Relaxed point defects in AgZn2GaS4 (I-42m)

Each is one defect in a periodic cell, named by the atoms that it adds and removes. Nearby atoms may have rearranged, and its site needn't be the most stable one. Unless it was free, the lattice is the bulk crystal's, which may come from another functional.

Zn in place of one S atom (Ag6Ga6S23Zn13, charge -4), loosely relaxed in r2SCAN+rVV10:
48
Lattice="2.7657 -8.2971 -5.2934 2.7657 8.2971 -5.2934 8.2971 -2.7657 5.2934" pbc="T T T"
Ag 5.607 0.118 -10.186
Zn 5.534 -2.654 -7.957
Zn 6.202 0.69 -7.539
S 9.866 -1.415 -6.82
S 6.84 -4.149 -6.67
S 4.297 -1.17 -6.678
S 4.127 4.267 -6.719
Ag 7.693 2.215 -6.123
Ga 10.812 0.067 -5.35
Ga 5.551 -5.451 -5.313
Ag 8.275 -2.568 -5.286
Ga 5.544 5.281 -5.258
Ga 5.97 0.394 -5.134
Ag 2.952 2.722 -5.143
S 6.952 -6.746 -4.104
S 4.269 -4.046 -4.109
S 12.181 -1.044 -3.969
S 9.558 1.481 -3.977
S 6.984 3.976 -3.991
S 9.774 -4.155 -3.916
S 4.413 6.659 -3.939
S 6.863 -1.325 -3.668
S 4.228 1.227 -3.644
Zn 8.265 -5.457 -2.688
Zn 11.153 -2.671 -2.677
Zn 8.348 5.363 -2.714
Zn 5.594 -2.892 -2.566
Zn 8.399 0.032 -2.589
Zn 5.555 2.799 -2.575
Zn 10.936 2.78 -2.628
Zn 2.991 -5.336 -2.489
Zn 2.741 -0.059 -2.479
Zn 5.707 -8.063 -2.416
S 9.482 -7.004 -1.429
S 4.037 -1.643 -1.325
S 9.696 -1.424 -1.309
S 1.422 1.503 -1.289
S 7.057 1.494 -1.272
S 6.941 -4.242 -1.207
S 9.656 4.129 -1.202
Ag 10.961 -5.387 -0.233
Ga 8.377 -2.838 -0.06
Ag 5.56 -0.163 -0.042
Ga 8.313 2.81 0.07
S 7.081 -1.555 1.376
S 9.586 1.474 1.408
S 9.59 -4.073 1.466
Zn 8.262 0.003 2.685

Zn in place of one S atom (Ag6Ga6S23Zn13, charge +3, atomic moments summing to 0.7 μB), loosely relaxed in r2SCAN+rVV10:
48
Lattice="2.7657 -8.2971 -5.2934 2.7657 8.2971 -5.2934 8.2971 -2.7657 5.2934" pbc="T T T"
Zn 5.422 -0.211 -8.942
Zn 5.566 -2.995 -7.863
S 4.513 -1.059 -6.983
S 6.889 -4.312 -6.597
S 9.903 -1.372 -6.601
S 4.175 4.257 -6.615
Ag 8.273 -2.739 -5.307
Ag 2.775 2.699 -5.273
Ga 5.573 -5.524 -5.226
Ag 2.969 -2.537 -5.181
Ga 4.854 -0.684 -4.659
S 4.388 -4.165 -3.857
S 9.766 -4.216 -3.938
S 6.889 -1.288 -3.895
S 9.801 1.219 -3.899
S 4.212 1.316 -3.851
S 6.742 4.206 -3.933
S 4.406 6.726 -3.856
S 6.851 -6.693 -3.764
S 12.307 -1.15 -3.82
Zn 6.111 -8.624 -2.995
Zn 2.565 -5.021 -2.953
Zn 8.3 5.414 -2.703
Zn 8.271 0.014 -2.595
Zn 2.739 0.069 -2.56
Zn 5.575 2.679 -2.59
Zn 8.409 -5.449 -2.538
Zn 10.873 -2.794 -2.548
Zn 5.715 -2.716 -2.512
S 4.106 -1.443 -1.366
S 9.544 3.937 -1.374
S 9.736 -6.879 -1.277
S 7.064 -4.065 -1.27
S 9.549 -1.454 -1.312
S 6.99 1.414 -1.286
S 1.501 1.549 -1.298
Ga 8.312 -8.166 -0.101
Ga 2.844 -2.798 -0.126
Ga 8.3 -2.722 0.081
Ga 8.256 2.719 0.058
Ag 5.448 0.018 0.161
Ag 5.737 -5.359 0.324
S 9.582 -4.004 1.446
S 9.618 1.462 1.358
S 7.006 -1.461 1.458
Zn 8.299 -5.53 2.615
Zn 8.322 0.073 2.653
Ag 7.717 -2.259 4.57

Zn in place of one S atom (Ag6Ga6S23Zn13, charge -1, atomic moments summing to 0.6 μB), loosely relaxed in r2SCAN+rVV10:
48
Lattice="2.7657 -8.2971 -5.2934 2.7657 8.2971 -5.2934 8.2971 -2.7657 5.2934" pbc="T T T"
Ag 5.502 -0.055 -10.511
Zn 5.54 -2.699 -7.962
Zn 6.153 0.755 -7.182
S 9.772 -1.288 -6.842
S 4.164 4.202 -6.758
S 4.522 -0.989 -6.728
S 6.833 -4.142 -6.644
Ag 7.765 1.98 -5.627
Ag 2.901 -2.552 -5.464
Ga 5.54 -5.477 -5.333
Ag 8.317 -2.598 -5.291
Ga 5.49 5.399 -5.336
Ag 2.853 2.707 -5.235
Ga 5.901 0.363 -4.785
S 12.258 -1.218 -4.054
S 6.845 4.077 -4.052
S 6.904 -6.751 -4.042
S 4.244 -4.136 -4.03
S 9.689 1.281 -4.029
S 4.315 6.753 -3.983
S 9.795 -4.189 -3.934
S 6.842 -1.413 -3.657
S 4.129 1.275 -3.642
Zn 2.771 -5.451 -2.809
Zn 8.254 5.447 -2.757
Zn 5.56 -8.116 -2.694
Zn 8.289 -5.464 -2.67
Zn 11.117 -2.728 -2.67
Zn 10.989 2.735 -2.725
Zn 8.386 -0.047 -2.591
Zn 5.514 2.815 -2.581
Zn 5.523 -2.9 -2.513
Zn 2.641 -0.052 -2.516
S 9.596 -6.942 -1.401
S 4 -1.557 -1.354
S 7.054 1.482 -1.363
S 9.57 4.05 -1.405
S 9.621 -1.543 -1.305
S 1.399 1.517 -1.311
S 6.909 -4.255 -1.222
Ga 8.227 -8.286 -0.137
Ag 5.548 -0.071 -0.072
Ga 8.264 -2.852 -0.016
Ga 8.31 2.779 0.01
S 9.588 -4.097 1.358
S 7.023 -1.52 1.352
S 9.598 1.494 1.382
Zn 8.27 0.012 2.634

Zn in place of one S atom (Ag6Ga6S23Zn13, charge -3, atomic moments summing to 0.6 μB), relaxed in r2SCAN+rVV10:
48
Lattice="2.7657 -8.2971 -5.2934 2.7657 8.2971 -5.2934 8.2971 -2.7657 5.2934" pbc="T T T"
Ag 5.518 0.248 -10.19
Zn 5.536 -2.657 -7.963
Zn 6.354 0.973 -7.388
S 9.842 -1.616 -7.004
S 6.822 -4.145 -6.675
S 4.443 -1.005 -6.739
S 4.189 4.207 -6.696
Ag 8.206 1.484 -5.731
Ga 5.529 -5.466 -5.337
Ag 8.296 -2.55 -5.296
Ga 5.544 5.341 -5.284
Ag 2.838 2.711 -5.21
Ga 5.876 0.373 -5.049
S 11.932 -0.993 -4.2
S 6.912 3.896 -4.16
S 6.906 -6.742 -4.07
S 4.225 -4.119 -4.05
S 4.329 6.746 -4.009
S 9.792 -4.134 -3.921
S 6.835 -1.332 -3.69
S 4.168 1.252 -3.682
S 9.613 1.443 -3.584
Zn 2.546 -5.461 -2.944
Zn 8.328 5.178 -2.826
Zn 8.316 -5.466 -2.706
Zn 11.155 -2.607 -2.737
Zn 5.725 -8.278 -2.615
Zn 5.563 -2.89 -2.571
Zn 5.525 2.81 -2.614
Zn 2.688 -0.066 -2.531
Zn 11.018 2.835 -2.482
Zn 8.292 -0.005 -2.433
S 9.58 -6.939 -1.446
S 6.941 -4.244 -1.251
S 4.024 -1.595 -1.346
S 9.61 -1.549 -1.275
S 1.416 1.501 -1.328
S 6.953 1.528 -1.228
S 9.648 4.174 -1.187
Ga 7.743 -8.052 -0.349
Ag 11.172 -5.35 -0.279
Ga 8.306 -2.898 -0.008
Ag 5.535 -0.163 0.021
Ga 8.306 2.826 0.047
S 9.607 -4.142 1.402
S 7.052 -1.606 1.378
S 9.592 1.502 1.387
Zn 8.249 0.011 2.643

Zn in place of one Ag atom (Ag5Ga6S24Zn13, charge +1), relaxed in r2SCAN+rVV10:
48
Lattice="2.7657 -8.2971 -5.2934 2.7657 8.2971 -5.2934 8.2971 -2.7657 5.2934" pbc="T T T"
Zn 5.508 -2.76 -7.932
Zn 8.283 0.025 -7.928
Zn 5.544 2.745 -7.934
S 6.758 -4.281 -6.678
S 4.248 -1.28 -6.661
S 9.753 -1.3 -6.682
S 4.245 4.229 -6.678
S 6.812 1.289 -6.637
Ga 5.494 -5.544 -5.264
Ag 8.253 -2.79 -5.315
Ga 5.52 0.001 -5.27
Ag 2.771 2.751 -5.294
Ag 8.293 2.774 -5.253
S 12.424 -1.376 -4.013
S 4.157 6.898 -4.001
S 6.809 -6.828 -3.933
S 4.227 -4.247 -3.91
S 9.769 -4.242 -3.929
S 6.809 -1.29 -3.914
S 4.235 1.283 -3.891
S 9.817 1.259 -3.911
S 6.784 4.289 -3.895
Zn 8.282 -5.532 -2.654
Zn 8.306 -0.018 -2.658
Zn 5.535 -2.775 -2.639
Zn 11.065 -2.791 -2.646
Zn 2.768 -0.026 -2.645
Zn 5.525 2.766 -2.633
S 9.578 -7.014 -1.385
S 7.008 -4.064 -1.368
S 4.065 -1.473 -1.36
S 9.603 -1.488 -1.39
S 7.077 1.528 -1.401
S 1.385 1.389 -1.301
S 9.674 4.129 -1.301
Ga 8.294 -8.308 -0.04
Ag 11.06 -5.536 -0.013
Ga 2.757 -2.757 -0.031
Ga 8.307 -2.772 -0.023
Ag 5.575 0.046 -0.041
Ga 8.315 2.779 0.032
S 7.021 -1.476 1.342
S 9.589 -4.044 1.363
S 9.588 1.467 1.383
Zn 8.329 -5.53 2.627
Zn 5.549 -2.735 2.626
Zn 8.271 -0.004 2.634
Zn 8.294 -2.772 5.286

Zn in place of one Ga atom (Ag6Ga5S24Zn13, charge -1), relaxed in r2SCAN+rVV10:
48
Lattice="2.7657 -8.2971 -5.2934 2.7657 8.2971 -5.2934 8.2971 -2.7657 5.2934" pbc="T T T"
Ag 5.521 -0.01 -10.561
Zn 5.498 -2.755 -7.94
S 6.807 -4.232 -6.666
S 4.232 -1.3 -6.705
S 9.776 -1.28 -6.687
S 6.824 1.288 -6.691
S 4.258 4.234 -6.673
Ga 5.525 -5.511 -5.297
Ag 8.281 -2.737 -5.288
Zn 5.528 -0.014 -5.293
Ga 11.054 -0.007 -5.298
Ag 2.796 2.75 -5.276
Ag 8.277 2.74 -5.304
Ga 5.536 5.522 -5.296
S 6.823 -6.809 -3.945
S 9.765 -4.255 -3.944
S 4.251 -4.228 -3.923
S 6.836 -1.291 -3.884
S 12.332 -1.275 -3.915
S 4.239 1.287 -3.891
S 9.78 1.274 -3.914
S 6.811 4.241 -3.913
S 4.26 6.802 -3.919
Zn 8.291 -5.529 -2.656
Zn 5.572 -2.751 -2.659
Zn 5.489 2.751 -2.657
Zn 5.511 -8.259 -2.643
Zn 2.807 -5.552 -2.643
Zn 11.071 -2.803 -2.642
Zn 2.786 0.037 -2.648
Zn 8.297 -0.042 -2.643
Zn 11.067 2.748 -2.639
Zn 8.291 5.526 -2.65
S 9.571 -7.016 -1.377
S 7.02 -4.066 -1.354
S 4.047 -1.495 -1.376
S 9.602 -1.498 -1.355
S 1.463 1.484 -1.353
S 7.015 1.482 -1.39
S 9.581 4.044 -1.37
Ag 11.063 -5.514 -0.027
Ga 8.32 -2.783 0.006
Ag 5.541 -0.011 -0.021
Ga 8.286 2.751 -0.007
S 9.588 -4.055 1.402
S 7.019 -1.496 1.37
S 9.57 1.466 1.358
Zn 8.294 -0.003 2.649

Ga in place of one S atom (Ag6Ga7S23Zn12, charge +1), relaxed in r2SCAN+rVV10:
48
Lattice="2.7657 -8.2971 -5.2934 2.7657 8.2971 -5.2934 8.2971 -2.7657 5.2934" pbc="T T T"
Zn 5.569 -2.729 -7.909
Ga 6.352 0.918 -7.306
S 9.74 -1.322 -6.778
S 4.62 -0.899 -6.728
S 4.183 4.123 -6.736
S 6.858 -4.168 -6.633
Ag 2.919 -2.491 -5.497
Ga 5.512 -5.484 -5.375
Ga 5.524 5.373 -5.377
Ag 13.772 -2.769 -5.289
Ag 7.635 2.044 -5.323
Ag 8.317 -2.688 -5.231
Ag 2.779 2.713 -5.178
Ga 5.857 0.232 -4.862
S 4.259 -4.1 -4.065
S 12.214 -1.242 -4.077
S 4.262 6.75 -4.051
S 6.862 -6.688 -3.982
S 9.671 1.283 -3.981
S 6.837 4.118 -4.006
S 9.815 -4.196 -3.876
S 6.864 -1.401 -3.671
S 4.194 1.263 -3.715
Zn 5.871 -8.506 -3.123
Zn 2.587 -5.268 -3.098
Zn 11.007 2.728 -2.708
Zn 8.303 5.429 -2.711
Zn 8.305 -5.426 -2.587
Zn 11.073 -2.707 -2.61
Zn 2.674 -0.057 -2.583
Zn 5.526 2.789 -2.575
Zn 5.538 -2.878 -2.497
Zn 8.366 -0.041 -2.526
S 9.601 -6.949 -1.38
S 4.003 -1.546 -1.357
S 1.429 1.496 -1.358
S 9.58 4.013 -1.384
S 9.593 -1.545 -1.259
S 7.025 1.477 -1.316
S 6.867 -4.252 -1.193
Ga 8.187 -8.223 -0.135
Ga 8.218 -2.852 0.019
Ag 5.489 -0.035 -0.014
Ga 8.302 2.773 0.045
S 9.583 -4.111 1.35
S 6.984 -1.502 1.375
S 9.605 1.52 1.432
Zn 8.266 0.005 2.631

Ga in place of one S atom (Ag6Ga7S23Zn12, charge +3), relaxed in r2SCAN+rVV10:
48
Lattice="2.7657 -8.2971 -5.2934 2.7657 8.2971 -5.2934 8.2971 -2.7657 5.2934" pbc="T T T"
Zn 5.577 -2.816 -7.934
S 6.848 -4.273 -6.681
S 4.322 -1.222 -6.724
S 9.777 -1.396 -6.638
S 4.135 4.208 -6.647
Ga 5.509 -5.536 -5.412
Ga 5.496 5.459 -5.352
Ag 8.265 -2.844 -5.258
Ag 2.819 -2.715 -5.32
Ga 11.026 -0.022 -5.34
Ga 5.226 -0.282 -4.957
S 12.324 -1.303 -3.962
S 4.242 6.78 -3.974
S 4.323 -4.243 -3.888
S 9.815 -4.217 -3.902
S 6.86 -1.299 -3.897
S 9.739 1.214 -3.917
S 4.172 1.299 -3.868
S 6.758 4.194 -3.934
S 6.752 -6.698 -3.818
Zn 6.032 -8.761 -3.117
Zn 2.374 -5.107 -3.063
Zn 10.998 2.766 -2.658
Zn 8.437 -5.472 -2.578
Zn 11.021 -2.708 -2.61
Zn 2.675 -0.02 -2.603
Zn 5.567 2.7 -2.601
Zn 8.309 5.423 -2.63
Zn 5.574 -2.687 -2.546
Zn 8.258 0.033 -2.546
Ga 4.824 -6.246 -2.066
S 7.022 -4.056 -1.367
S 1.414 1.46 -1.354
S 9.6 -7.017 -1.33
S 4.014 -1.481 -1.349
S 9.531 -1.497 -1.348
S 6.949 1.433 -1.262
S 9.565 3.993 -1.349
Ag 10.961 -0.034 0.038
Ga 8.293 2.736 0.044
Ag 11.025 5.488 -0.003
Ga 8.291 -2.757 0.064
Ag 5.431 -0.035 0.117
Ag 5.662 -5.425 0.18
S 9.571 -4.093 1.378
S 6.971 -1.512 1.419
S 9.577 1.483 1.426
Zn 8.271 -0.004 2.637

Ga in place of one S atom (Ag6Ga7S23Zn12, charge -1), relaxed in r2SCAN+rVV10:
48
Lattice="2.7657 -8.2971 -5.2934 2.7657 8.2971 -5.2934 8.2971 -2.7657 5.2934" pbc="T T T"
Ag 5.499 -0.045 -10.507
Zn 5.524 -2.697 -7.927
S 6.8 -4.216 -6.674
S 9.868 -1.404 -6.713
Ga 6.893 1.369 -6.724
S 4.1 4.321 -6.674
S 4.309 -1.204 -6.643
Ga 5.512 -5.508 -5.311
Ag 8.258 -2.7 -5.284
Ga 5.416 5.533 -5.288
Ga 5.647 0.123 -5.171
Ag 2.83 2.728 -5.23
S 6.926 -6.798 -4.09
S 4.203 -4.157 -4.056
S 9.732 1.174 -3.978
S 6.715 4.177 -3.959
S 9.814 -4.21 -3.947
S 12.385 -1.207 -3.887
S 4.31 6.863 -3.85
S 6.77 -1.375 -3.794
S 4.135 1.204 -3.771
Zn 8.32 -5.543 -2.747
Zn 11.147 -2.755 -2.657
Zn 10.966 2.744 -2.723
Zn 8.306 5.433 -2.718
Zn 5.726 -8.201 -2.551
Zn 5.455 -2.844 -2.644
Zn 2.659 -0.061 -2.565
Zn 8.278 -0.097 -2.632
Zn 5.44 2.713 -2.616
Zn 2.803 -5.368 -2.537
S 9.552 -7.032 -1.429
S 7.035 -4.092 -1.428
S 3.992 -1.553 -1.355
S 9.632 -1.496 -1.359
S 7.05 1.486 -1.415
S 9.589 4.038 -1.382
S 1.412 1.475 -1.336
Ga 8.325 -8.378 -0.052
Ag 11.012 -5.461 -0.148
Ga 8.316 -2.787 -0.052
Ag 5.582 -0.083 -0.119
Ga 8.299 2.757 -0.007
Ag 5.689 -5.373 0.179
S 9.537 -4.09 1.349
S 7.019 -1.53 1.332
S 9.588 1.493 1.378
Zn 8.296 -0.012 2.624

Ga in place of one S atom (Ag6Ga7S23Zn12, charge -3), relaxed in r2SCAN+rVV10:
48
Lattice="2.7657 -8.2971 -5.2934 2.7657 8.2971 -5.2934 8.2971 -2.7657 5.2934" pbc="T T T"
Ag 5.529 0.004 -10.483
Zn 5.496 -2.696 -7.922
S 9.797 -1.378 -6.767
Ga 7.001 1.478 -6.768
S 6.8 -4.216 -6.683
S 4.157 4.257 -6.709
S 4.214 -1.278 -6.648
Ga 5.743 0.162 -5.35
Ga 5.52 -5.482 -5.289
Ag 8.251 -2.682 -5.281
Ga 10.938 -0.038 -5.35
Ga 5.474 5.406 -5.282
Ag 2.881 2.741 -5.185
Ag 8.318 2.808 -5.23
S 6.914 -6.791 -4.084
S 4.222 -4.131 -4.044
S 12.292 -1.212 -3.989
S 4.263 6.748 -3.953
S 9.793 -4.208 -3.944
S 9.772 1.279 -3.881
S 6.778 -1.348 -3.786
S 4.203 1.183 -3.793
S 6.794 4.214 -3.845
Zn 8.272 -5.515 -2.725
Zn 11.155 -2.739 -2.665
Zn 8.304 -0.052 -2.664
Zn 8.335 5.47 -2.66
Zn 5.527 -8.283 -2.637
Zn 2.773 -5.515 -2.63
Zn 5.518 -2.865 -2.606
Zn 2.734 -0.036 -2.556
Zn 5.466 2.719 -2.639
Zn 11.02 2.775 -2.643
S 9.49 -7.038 -1.432
S 9.675 -1.435 -1.361
S 7.036 1.473 -1.387
S 7.075 -4.08 -1.334
S 4.012 -1.581 -1.335
S 1.436 1.498 -1.338
S 9.595 4.048 -1.328
Ag 10.941 -5.499 -0.13
Ga 8.383 -2.76 -0.053
Ag 5.572 -0.101 -0.077
Ga 8.277 2.756 0.004
S 9.569 -4.056 1.406
S 7.051 -1.528 1.354
S 9.565 1.474 1.374
Zn 8.271 0.004 2.653

Ga in place of one S atom (Ag6Ga7S23Zn12, charge -2, atomic moments summing to 0.5 μB), relaxed in r2SCAN+rVV10:
48
Lattice="2.7657 -8.2971 -5.2934 2.7657 8.2971 -5.2934 8.2971 -2.7657 5.2934" pbc="T T T"
Ag 5.513 -0.012 -10.492
Zn 5.514 -2.696 -7.926
S 6.799 -4.217 -6.68
S 9.833 -1.395 -6.731
Ga 6.944 1.421 -6.746
S 4.129 4.281 -6.686
S 4.252 -1.256 -6.644
Ga 5.515 -5.496 -5.3
Ag 8.247 -2.692 -5.279
Ga 11.02 -0.065 -5.346
Ga 5.683 0.14 -5.273
Ga 5.446 5.469 -5.29
Ag 2.848 2.731 -5.203
S 6.914 -6.795 -4.081
S 4.221 -4.139 -4.048
S 9.801 -4.209 -3.947
S 12.336 -1.211 -3.93
S 9.766 1.233 -3.933
S 6.753 4.205 -3.899
S 4.289 6.807 -3.907
S 6.776 -1.347 -3.793
S 4.17 1.193 -3.783
Zn 8.292 -5.528 -2.736
Zn 11.148 -2.754 -2.657
Zn 8.298 -0.061 -2.654
Zn 11.004 2.76 -2.676
Zn 8.318 5.453 -2.689
Zn 5.623 -8.251 -2.587
Zn 2.795 -5.44 -2.586
Zn 5.504 -2.849 -2.628
Zn 2.706 -0.051 -2.557
Zn 5.455 2.717 -2.63
S 9.519 -7.036 -1.431
S 7.068 -4.077 -1.378
S 9.65 -1.466 -1.362
S 7.04 1.479 -1.399
S 9.593 4.046 -1.356
S 4.009 -1.572 -1.348
S 1.425 1.485 -1.34
Ag 10.972 -5.486 -0.132
Ag 5.569 -0.09 -0.093
Ga 8.352 -2.767 -0.045
Ga 8.288 2.758 -0.003
Ag 5.594 -5.453 0.081
S 7.033 -1.525 1.344
S 9.554 -4.067 1.38
S 9.575 1.486 1.378
Zn 8.283 -0.004 2.639

Ga in place of one Ag atom (Ag5Ga7S24Zn12, charge +2), loosely relaxed in r2SCAN+rVV10:
48
Lattice="2.7657 -8.2971 -5.2934 2.7657 8.2971 -5.2934 8.2971 -2.7657 5.2934" pbc="T T T"
Zn 5.455 -2.775 -7.894
S 6.737 -4.294 -6.686
S 9.732 -1.3 -6.682
S 4.244 4.214 -6.68
S 4.243 -1.268 -6.647
S 6.818 1.287 -6.621
Ag 8.227 -2.799 -5.328
Ag 2.774 2.737 -5.295
Ga 5.512 -5.532 -5.227
Ga 5.518 0.003 -5.246
Ag 8.294 2.779 -5.234
S 12.458 -1.405 -4.039
S 4.118 6.916 -4.024
S 6.828 -6.835 -3.939
S 4.225 -4.238 -3.911
S 9.755 -4.237 -3.936
S 6.813 -1.294 -3.909
S 9.837 1.246 -3.911
S 4.225 1.285 -3.875
S 6.763 4.302 -3.889
Zn 2.779 -0.059 -2.661
Zn 8.309 -0.024 -2.662
Zn 5.528 -8.234 -2.628
Zn 2.821 -5.543 -2.619
Zn 8.278 -5.524 -2.646
Zn 5.545 -2.775 -2.633
Zn 11.045 -2.822 -2.631
Zn 5.52 2.765 -2.628
S 9.592 -7.009 -1.394
S 7.001 -4.07 -1.361
S 4.079 -1.459 -1.355
S 9.61 -1.486 -1.398
S 7.106 1.555 -1.417
S 1.357 1.359 -1.266
S 9.703 4.158 -1.282
Ga 8.289 -8.293 -0.079
Ga 2.776 -2.768 -0.069
Ag 5.607 0.071 -0.06
Ag 11.056 -5.531 -0.013
Ga 8.307 -2.769 -0.037
Ga 11.057 5.521 -0.011
Ga 8.306 2.768 0.066
S 7.014 -1.481 1.335
S 9.585 -4.039 1.357
S 9.592 1.449 1.383
Zn 8.366 -5.547 2.601
Zn 5.518 -2.704 2.603
Zn 8.245 -0.005 2.613

Ga in place of one Zn atom (Ag6Ga7S24Zn11, charge +1), loosely relaxed in r2SCAN+rVV10:
48
Lattice="2.7657 -8.2971 -5.2934 2.7657 8.2971 -5.2934 8.2971 -2.7657 5.2934" pbc="T T T"
Zn 5.535 -2.786 -7.936
S 4.255 -1.287 -6.673
S 9.782 -1.286 -6.666
S 6.794 1.305 -6.68
S 4.272 4.207 -6.689
S 6.805 -4.248 -6.64
Ga 5.531 -5.568 -5.308
Ag 8.299 -2.764 -5.291
Ga 5.486 -0.002 -5.267
Ag 2.778 8.28 -5.288
S 6.821 -6.806 -3.918
S 4.214 -4.27 -3.901
S 9.806 -4.23 -3.933
S 6.799 -1.282 -3.927
S 12.38 -1.252 -3.911
S 4.233 1.295 -3.906
S 9.775 1.274 -3.928
S 6.815 4.232 -3.905
S 4.256 6.793 -3.92
Zn 5.559 -8.31 -2.686
Zn 8.32 -5.509 -2.67
Ga 2.773 -5.538 -2.647
Zn 11.059 -2.773 -2.619
Zn 5.535 -2.746 -2.607
Zn 2.746 0.002 -2.648
Zn 8.283 -0.002 -2.646
Zn 5.525 2.763 -2.616
S 9.593 -7.003 -1.391
S 7.016 -4.056 -1.387
S 4.037 -1.476 -1.372
S 9.576 -1.482 -1.382
S 1.463 1.474 -1.373
S 7.016 1.479 -1.37
S 9.6 4.044 -1.367
Ga 8.291 -8.261 -0.034
Ag 5.539 -5.521 -0.003
Ag 11.058 -5.521 -0.012
Ga 2.802 -2.771 0.015
Ga 8.292 -2.766 -0.006
Ag 5.532 -0.001 -0.003
Ag 11.048 -0.013 -0.006
Ga 8.309 2.758 -0.003
S 9.579 -4.053 1.367
S 7.011 -1.489 1.37
S 9.593 1.479 1.37
Zn 8.278 -5.523 2.611
Zn 5.544 -2.776 2.648
Zn 8.3 -0.003 2.626

Ga in place of one Zn atom (Ag6Ga7S24Zn11, charge -1), relaxed in r2SCAN+rVV10:
48
Lattice="2.7657 -8.2971 -5.2934 2.7657 8.2971 -5.2934 8.2971 -2.7657 5.2934" pbc="T T T"
Zn 5.551 -2.763 -7.972
S 4.235 -1.322 -6.695
S 9.781 -1.3 -6.64
S 6.877 1.098 -6.608
S 3.802 4.449 -6.368
Ga 5.655 -5.513 -5.433
Ag 8.271 -2.817 -5.323
Ga 5.593 -0.15 -5.289
Ag 8.232 2.706 -5.331
Ga 5.404 5.569 -5.293
Ga 11.059 -0.032 -5.238
Ag 2.712 2.582 -5.153
S 4.514 -4.029 -4.274
S 6.826 -6.821 -3.963
S 6.807 4.287 -4.013
S 9.763 -4.268 -3.908
S 6.909 -1.319 -3.85
S 4.319 1.172 -3.922
S 9.779 1.322 -3.913
S 4.242 6.904 -3.889
S 12.347 -1.213 -3.832
Zn 5.642 2.716 -2.773
Zn 8.298 -5.575 -2.656
Zn 5.602 -2.818 -2.666
Zn 11.095 -2.761 -2.683
Zn 8.232 5.553 -2.67
Zn 5.587 -8.311 -2.625
Zn 2.781 -0.036 -2.649
Zn 8.364 0.016 -2.632
Zn 10.955 2.872 -2.615
Ga 2.943 -5.133 -2.414
S 4.175 4.01 -1.554
S 9.55 -7.067 -1.372
S 7.014 -4.116 -1.355
S 4.019 -1.577 -1.416
S 9.578 -1.532 -1.369
S 1.513 1.461 -1.396
S 7.033 1.46 -1.376
S 9.495 4.149 -1.34
Ag 5.492 -0.056 -0.063
Ag 11.023 -10.973 0.048
Ag 10.955 -5.521 -0.03
Ga 8.273 -2.789 -0.007
Ga 8.291 2.766 0.007
S 9.552 -4.051 1.386
S 7 -1.49 1.362
S 9.543 1.477 1.405
Zn 8.293 -0.023 2.662

One Ag vacancy (Ag11Ga12S48Zn24, charge -1), relaxed in r2SCAN+rVV10:
95
Lattice="-8.2971 -8.2971 -5.2934 8.2971 -8.2971 -5.2934 5.5314 -5.5314 10.5869" pbc="T T T"
S -1.364 -15.218 -9.352
Zn -0.028 -13.892 -8.007
S 1.298 -15.307 -6.666
S -1.273 -12.371 -6.694
S 4.272 -12.319 -6.666
Ga 0.001 -16.589 -5.312
Ag 2.786 -13.821 -5.307
Ga -0.003 -11.081 -5.314
Ga 5.586 -11.018 -5.319
Ag -2.778 -8.298 -5.293
Ag 2.777 -8.297 -5.292
S -6.909 -9.677 -4.063
S 4.248 -15.315 -3.912
S 1.283 -12.35 -3.922
S 6.82 -12.339 -3.913
S -1.285 -9.798 -3.93
S 4.265 -9.778 -3.919
S -4.258 -6.817 -3.917
S 1.276 -6.82 -3.913
Zn 2.783 -11.058 -2.667
Zn 8.346 -10.998 -2.718
Zn -5.588 -8.343 -2.713
Zn 5.6 -8.251 -2.717
Zn 2.767 -16.612 -2.634
Zn -0.008 -13.831 -2.642
Zn 5.538 -13.815 -2.648
Zn -2.781 -11.074 -2.647
Zn -0.012 -8.311 -2.643
Zn -2.782 -5.536 -2.647
Zn 2.768 -5.523 -2.643
S 4.052 -18.087 -1.372
S 1.483 -15.111 -1.372
S 7.024 -15.105 -1.37
S -1.492 -12.551 -1.368
S 4.039 -12.549 -1.363
S -4.065 -9.578 -1.394
S 1.487 -9.589 -1.377
S 7.017 -9.58 -1.381
S -1.487 -7.023 -1.366
S 4.069 -7.022 -1.399
S 1.487 -4.042 -1.379
Ga 2.821 -19.412 0.027
Ag 0.014 -16.603 0.017
Ag 5.535 -16.6 0
Ga 2.754 -13.828 0.018
Ga 8.318 -13.822 0.002
Ag -0.001 -11.063 0.005
Ag 5.543 -11.058 -0.009
Ga -2.779 -8.313 0
Ga 2.78 -8.293 -0.018
Ag 0.003 -5.524 0
Ag 5.523 -5.522 -0.002
Ga 2.725 -2.725 0.021
S 7.018 -18.087 1.372
S 4.045 -15.116 1.382
S 9.599 -15.099 1.392
S 1.466 -12.552 1.396
S 7.019 -12.544 1.375
S -1.505 -9.604 1.386
S 4.042 -9.585 1.372
S 9.573 -9.576 1.37
S 1.486 -7.029 1.37
S 7.008 -7.014 1.371
S 4.028 -4.042 1.37
Zn 8.3 -16.606 2.633
Zn 5.53 -13.823 2.649
Zn -0.012 -8.313 2.642
Zn 5.525 -8.3 2.647
Zn 2.751 -16.607 2.658
Zn 11.121 -13.87 2.719
Zn -0.059 -13.793 2.709
Zn -2.73 -11.129 2.717
Zn 2.754 -11.065 2.658
Zn 8.307 -11.064 2.662
Zn 2.757 -5.528 2.651
S 1.275 -15.313 3.914
S 6.817 -15.313 3.918
S 4.253 -12.338 3.933
S 9.792 -12.344 3.919
S 1.265 -9.792 3.923
S 6.813 -9.778 3.926
S 4.243 -6.818 3.921
S 1.275 -4.228 3.9
S -1.382 -12.453 4.055
Ga -0.044 -11.111 5.267
Ga 5.525 -11.047 5.316
Ag 2.755 -8.309 5.297
Ga 5.527 -5.539 5.313
Ag 2.771 -2.769 5.296
S 4.25 -9.764 6.698
S 9.803 -9.808 6.662
S 6.823 -6.823 6.666
S 4.244 -4.248 6.671
Zn 5.497 -8.237 8.007
S 4.157 -6.911 9.348
